Relaxed structures from a DFT study of AlMe3 adsorbed on α-cristobalite SiO2(101) with 4.9 Si-H per nm²

They can include metastable forms and reference structures, such as a clean host or a free molecule. Learned potentials proposed many of the starting structures, and made any amorphous part.

A slab (AlC3H25O56Si32), relaxed in r2SCAN+rVV10 with the first 40 atoms held:
117
Lattice="12.8567 0 0 -2.0524 12.6918 0 0 0 29" pbc="T T F"
H 7.08 2.814 5
H 3.353 5.987 5
H -0.375 9.16 5
H 8.755 12.333 5
H 1.73 0.184 5.474
H 10.859 3.357 5.474
H 7.132 6.53 5.474
H 3.405 9.703 5.474
O 5.86 1.102 6.332
O 2.133 4.275 6.332
O 11.262 7.448 6.332
O 7.535 10.621 6.332
Si 6.589 2.542 6.355
Si 2.862 5.715 6.355
Si -0.866 8.888 6.355
Si 8.264 12.061 6.355
Si 2.254 0.294 6.843
O 9.267 0.518 6.773
Si 11.383 3.467 6.843
O 5.539 3.691 6.773
Si 7.656 6.64 6.843
O 1.812 6.864 6.773
Si 3.929 9.813 6.843
O 10.941 10.037 6.773
O 0 2.816 6.898
O 9.129 5.989 6.898
O 5.402 9.162 6.898
O 1.675 12.335 6.898
Si 5.232 0.017 7.345
O 2.383 1.84 7.29
Si 1.505 3.19 7.345
O 11.512 5.013 7.29
Si 10.634 6.363 7.345
O 7.785 8.186 7.29
Si 6.907 9.536 7.345
O 4.058 11.358 7.29
O 7.806 2.577 7.414
O 4.078 5.75 7.414
O 0.351 8.923 7.414
O 9.48 12.096 7.414
Si 9.104 1.72 7.845
Si 5.376 4.891 7.843
Si 10.777 11.239 7.844
O 10.408 2.675 7.864
O 6.68 5.846 7.865
Si 1.647 8.061 7.851
O 2.952 9.014 7.867
O -0.775 12.192 7.863
O 5.273 0.668 8.824
O 1.565 3.81 8.831
O 10.654 7.005 8.828
O 6.941 10.172 8.831
O 8.902 1.136 9.333
O 5.168 4.293 9.325
O 10.566 10.654 9.33
O 1.454 7.46 9.35
Si 4.677 0.433 10.304
Si 0.988 3.616 10.32
Si 10.101 6.785 10.324
O 5.588 8.512 10.323
Si 6.358 9.933 10.315
O 1.819 11.724 10.28
O 0.15 2.236 10.386
O 9.363 5.351 10.388
O 0.031 4.882 10.632
O 3.668 1.626 10.7
O 9.076 7.961 10.723
O 5.329 11.114 10.699
Si 9.49 1.317 10.828
Si 5.782 4.481 10.808
Si 2.07 7.71 10.824
Si -1.7 10.862 10.819
O 10.955 0.649 10.933
O 7.251 3.82 10.891
O -0.242 10.178 10.926
O 3.514 7.025 10.988
O 2.187 9.28 11.141
O 9.654 2.876 11.231
O 5.935 6.044 11.183
O -1.53 12.43 11.185
Si 1.271 10.606 11.314
O 5.863 0.421 11.402
Si 12.462 1.062 11.364
O 2.175 3.634 11.411
Si 8.75 4.212 11.366
O 11.337 6.857 11.369
Si 5.056 7.388 11.361
O 7.547 9.959 11.409
O 8.477 0.577 11.841
Si 3.494 2.784 11.83
O 4.793 3.749 11.85
Si -0.237 5.975 11.79
Si 8.88 9.138 11.832
Si 5.141 12.281 11.816
O 1.07 6.999 11.94
O 10.152 10.138 11.851
H 5.191 7.864 12.74
H 1.35 11.114 12.687
H 12.52 1.518 12.76
H 8.769 4.688 12.756
H -0.438 5.321 13.077
H 3.314 2.207 13.164
H 8.711 8.576 13.174
H 4.968 11.715 13.156
H 3.399 9.028 13.427
H 3.236 5.385 13.706
H -0.88 8.256 13.923
Al 1.51 7.257 14.084
H 1.714 4.638 14.185
C 2.714 8.809 14.245
C 2.36 5.503 14.355
H 2.157 9.727 14.45
C -0.334 7.656 14.661
H -0.964 6.798 14.908
H 3.344 8.624 15.124
H 2.731 5.42 15.383
H -0.28 8.278 15.562

A slab (AlC3H25O56Si32), relaxed in r2SCAN+rVV10 with the first 40 atoms held:
117
Lattice="12.8567 0 0 -2.0524 12.6918 0 0 0 29" pbc="T T F"
H 7.08 2.814 5
H 3.353 5.987 5
H -0.375 9.16 5
H 8.755 12.333 5
H 1.73 0.184 5.474
H 10.859 3.357 5.474
H 7.132 6.53 5.474
H 3.405 9.703 5.474
O 5.86 1.102 6.332
O 2.133 4.275 6.332
O 11.262 7.448 6.332
O 7.535 10.621 6.332
Si 6.589 2.542 6.355
Si 2.862 5.715 6.355
Si -0.866 8.888 6.355
Si 8.264 12.061 6.355
Si 2.254 0.294 6.843
O 9.267 0.518 6.773
Si 11.383 3.467 6.843
O 5.539 3.691 6.773
Si 7.656 6.64 6.843
O 1.812 6.864 6.773
Si 3.929 9.813 6.843
O 10.941 10.037 6.773
O 0 2.816 6.898
O 9.129 5.989 6.898
O 5.402 9.162 6.898
O 1.675 12.335 6.898
Si 5.232 0.017 7.345
O 2.383 1.84 7.29
Si 1.505 3.19 7.345
O 11.512 5.013 7.29
Si 10.634 6.363 7.345
O 7.785 8.186 7.29
Si 6.907 9.536 7.345
O 4.058 11.358 7.29
O 7.806 2.577 7.414
O 4.078 5.75 7.414
O 0.351 8.923 7.414
O 9.48 12.096 7.414
Si 9.103 1.72 7.844
Si 5.376 4.893 7.845
Si 1.649 8.064 7.843
O 10.407 2.673 7.864
O 6.68 5.848 7.864
O 2.953 9.018 7.865
Si 10.776 11.234 7.851
O -0.775 12.187 7.867
O 5.266 0.653 8.831
O 1.546 3.842 8.824
O 10.693 6.983 8.831
O 6.928 10.178 8.828
O 8.891 1.134 9.329
O 5.175 4.309 9.333
O 1.441 7.466 9.325
O 10.583 10.633 9.35
Si 4.685 0.413 10.315
O 0.146 2.204 10.279
Si 0.951 3.605 10.303
Si 10.118 6.788 10.321
Si 6.375 9.957 10.324
O 1.864 11.683 10.323
O 9.282 5.408 10.386
O 5.638 8.522 10.388
O 9.161 8.054 10.634
O 3.654 1.593 10.7
O -0.059 4.798 10.7
O 5.349 11.132 10.725
Si 9.483 1.342 10.819
Si 5.763 4.489 10.828
Si 2.055 7.653 10.808
Si -1.657 10.883 10.823
O 10.941 0.658 10.925
O 7.229 3.821 10.931
O 3.525 6.993 10.889
O -0.212 10.198 10.987
O -1.539 12.452 11.141
O 9.653 2.91 11.185
O 5.927 6.047 11.232
O 2.209 9.216 11.184
Si 12.454 1.087 11.313
O 5.875 0.44 11.408
O 2.137 3.593 11.401
Si 8.735 4.234 11.363
O 11.307 6.806 11.411
Si 5.024 7.384 11.365
O 7.611 10.029 11.369
Si 1.329 10.56 11.361
Si 3.467 2.761 11.816
O 4.751 3.748 11.84
Si -0.232 5.955 11.83
O 1.068 6.92 11.85
Si 8.894 9.148 11.791
Si 5.154 12.31 11.832
O 8.479 0.617 11.851
O 10.201 10.173 11.941
H 12.532 1.595 12.686
H 1.463 11.036 12.74
H 8.793 4.689 12.76
H 5.042 7.861 12.755
H 8.693 8.495 13.079
H 3.293 2.196 13.157
H -0.412 5.379 13.164
H 4.985 11.749 13.175
H -0.325 12.205 13.427
H -0.488 8.567 13.719
H 8.251 11.44 13.918
Al 10.64 10.437 14.085
H 10.845 7.818 14.189
C -1.012 11.988 14.244
H 0.485 0.215 14.449
C -1.368 8.684 14.362
C 8.795 10.837 14.656
H 8.162 9.981 14.901
H -0.382 11.802 15.124
H -1.004 8.602 15.392
H 8.847 11.458 15.558

A slab (AlC3H25O56Si32), relaxed in r2SCAN+rVV10 with the first 40 atoms held:
117
Lattice="12.8567 0 0 -2.0524 12.6918 0 0 0 29" pbc="T T F"
H 7.08 2.814 5
H 3.353 5.987 5
H -0.375 9.16 5
H 8.755 12.333 5
H 1.73 0.184 5.474
H 10.859 3.357 5.474
H 7.132 6.53 5.474
H 3.405 9.703 5.474
O 5.86 1.102 6.332
O 2.133 4.275 6.332
O 11.262 7.448 6.332
O 7.535 10.621 6.332
Si 6.589 2.542 6.355
Si 2.862 5.715 6.355
Si -0.866 8.888 6.355
Si 8.264 12.061 6.355
Si 2.254 0.294 6.843
O 9.267 0.518 6.773
Si 11.383 3.467 6.843
O 5.539 3.691 6.773
Si 7.656 6.64 6.843
O 1.812 6.864 6.773
Si 3.929 9.813 6.843
O 10.941 10.037 6.773
O 0 2.816 6.898
O 9.129 5.989 6.898
O 5.402 9.162 6.898
O 1.675 12.335 6.898
Si 5.232 0.017 7.345
O 2.383 1.84 7.29
Si 1.505 3.19 7.345
O 11.512 5.013 7.29
Si 10.634 6.363 7.345
O 7.785 8.186 7.29
Si 6.907 9.536 7.345
O 4.058 11.358 7.29
O 7.806 2.577 7.414
O 4.078 5.75 7.414
O 0.351 8.923 7.414
O 9.48 12.096 7.414
Si 9.104 1.719 7.845
Si 5.377 4.892 7.843
Si 1.648 8.065 7.844
Si 10.778 11.238 7.845
O 10.408 2.673 7.865
O 6.679 5.848 7.866
O 2.955 9.016 7.865
O -0.774 12.192 7.864
O 5.265 0.647 8.834
O 1.537 3.812 8.837
O 10.67 6.989 8.836
O 6.94 10.155 8.839
O 8.902 1.123 9.329
O 5.171 4.303 9.329
O 1.442 7.466 9.327
O 10.574 10.642 9.329
Si 4.698 0.353 10.316
O 0.234 2.102 10.333
Si 0.986 3.534 10.327
O 9.376 5.266 10.317
Si 10.114 6.704 10.322
O 5.641 8.431 10.316
Si 6.384 9.873 10.326
O 1.904 11.61 10.294
O 3.646 1.498 10.742
O -0.053 4.696 10.746
O 9.064 7.857 10.739
O 5.332 11.02 10.746
Si 9.511 1.267 10.819
Si 5.787 4.423 10.817
Si 2.043 7.627 10.817
Si -1.673 10.789 10.819
O 10.979 0.601 10.894
O 7.264 3.78 10.876
O 3.512 6.95 10.892
O -0.206 10.119 10.892
O 2.204 9.176 11.235
O -1.525 12.34 11.25
Si 12.486 0.992 11.347
O 9.66 2.817 11.256
Si 8.768 4.165 11.338
O 5.914 5.976 11.272
Si 5.023 7.317 11.305
Si 1.302 10.519 11.332
O 5.902 0.375 11.396
O 2.198 3.566 11.396
O 11.315 6.736 11.403
O 7.58 9.892 11.409
O 8.518 0.495 11.829
Si 3.496 2.696 11.832
O 4.821 3.625 11.823
Si -0.229 5.888 11.835
O 1.065 6.861 11.842
Si 8.902 9.049 11.833
O 10.195 10.02 11.834
Si 5.166 12.224 11.827
H 12.516 1.504 12.725
H 8.792 4.687 12.712
H 5.075 7.88 12.68
H 1.342 11.052 12.7
H 3.309 2.163 13.184
H -0.408 5.353 13.187
H 8.726 8.51 13.184
H 4.989 11.693 13.182
H 3.084 5.53 13.446
H 2.099 8.614 14.105
H 3.393 9.816 14.141
H 4.552 4.894 14.201
C 3.745 5.62 14.314
Al 4.36 7.457 14.613
C 3.028 8.895 14.606
H 6.902 7.1 14.914
H 6.509 8.812 15.103
H 3.15 5.303 15.18
C 6.158 7.797 15.312
H 2.766 9.16 15.637
H 6.177 7.681 16.401

A slab (AlC3H25O56Si32), relaxed in r2SCAN+rVV10 with the first 40 atoms held:
117
Lattice="12.8567 0 0 -2.0524 12.6918 0 0 0 29" pbc="T T F"
H 7.08 2.814 5
H 3.353 5.987 5
H -0.375 9.16 5
H 8.755 12.333 5
H 1.73 0.184 5.474
H 10.859 3.357 5.474
H 7.132 6.53 5.474
H 3.405 9.703 5.474
O 5.86 1.102 6.332
O 2.133 4.275 6.332
O 11.262 7.448 6.332
O 7.535 10.621 6.332
Si 6.589 2.542 6.355
Si 2.862 5.715 6.355
Si -0.866 8.888 6.355
Si 8.264 12.061 6.355
Si 2.254 0.294 6.843
O 9.267 0.518 6.773
Si 11.383 3.467 6.843
O 5.539 3.691 6.773
Si 7.656 6.64 6.843
O 1.812 6.864 6.773
Si 3.929 9.813 6.843
O 10.941 10.037 6.773
O 0 2.816 6.898
O 9.129 5.989 6.898
O 5.402 9.162 6.898
O 1.675 12.335 6.898
Si 5.232 0.017 7.345
O 2.383 1.84 7.29
Si 1.505 3.19 7.345
O 11.512 5.013 7.29
Si 10.634 6.363 7.345
O 7.785 8.186 7.29
Si 6.907 9.536 7.345
O 4.058 11.358 7.29
O 7.806 2.577 7.414
O 4.078 5.75 7.414
O 0.351 8.923 7.414
O 9.48 12.096 7.414
Si 9.104 1.718 7.843
Si 1.648 8.066 7.844
Si 10.778 11.239 7.845
O 10.408 2.672 7.865
Si 5.374 4.888 7.851
O 6.679 5.842 7.867
O 2.953 9.019 7.864
O -0.774 12.194 7.864
O 5.292 0.636 8.832
O 1.525 3.832 8.827
O 10.668 6.999 8.831
O 6.948 10.188 8.824
O 8.896 1.12 9.325
O 5.181 4.287 9.35
O 1.436 7.481 9.329
O 10.577 10.656 9.333
Si 4.716 0.443 10.321
Si 0.972 3.612 10.324
O 9.316 5.338 10.323
Si 10.086 6.76 10.315
O 5.547 8.552 10.281
Si 6.353 9.952 10.304
O 0.234 2.177 10.389
O 1.827 11.756 10.387
O 3.759 1.71 10.633
O -0.054 4.788 10.724
O 9.056 7.941 10.7
O 5.344 11.146 10.7
Si 9.51 1.308 10.808
Si 5.798 4.538 10.823
Si 2.029 7.689 10.819
Si -1.691 10.836 10.828
O 10.979 0.648 10.891
O 3.486 7.005 10.925
O -0.226 10.168 10.932
O 7.242 3.852 10.987
O 5.915 6.107 11.139
O 9.663 2.871 11.183
O 2.198 9.257 11.185
O -1.527 12.394 11.232
Si 4.999 7.433 11.313
O 5.904 0.462 11.411
Si 12.478 1.039 11.366
O 2.209 3.684 11.368
Si 8.784 4.215 11.361
O 11.276 6.787 11.408
O 7.539 9.941 11.401
Si 1.281 10.581 11.364
Si 3.491 2.804 11.79
Si -0.249 5.965 11.832
Si 8.869 9.109 11.816
O 10.153 10.095 11.841
Si 5.17 12.303 11.83
O 8.521 0.577 11.851
O 4.798 3.828 11.94
O 1.024 6.965 11.851
H 8.917 4.69 12.741
H 5.078 7.938 12.688
H 12.497 1.516 12.756
H 1.338 11.035 12.76
H 3.289 2.15 13.078
H -0.417 5.403 13.174
H 8.695 8.543 13.156
H 4.99 11.726 13.164
H 7.123 5.861 13.42
H 6.949 2.218 13.734
H 2.854 5.124 13.898
Al 5.229 4.098 14.085
H 5.421 1.477 14.204
C 6.446 5.64 14.245
C 6.068 2.342 14.374
H 5.897 6.56 14.463
C 3.383 4.513 14.64
H 2.739 3.663 14.875
H 7.085 5.444 15.115
H 6.429 2.264 15.406
H 3.43 5.131 15.545
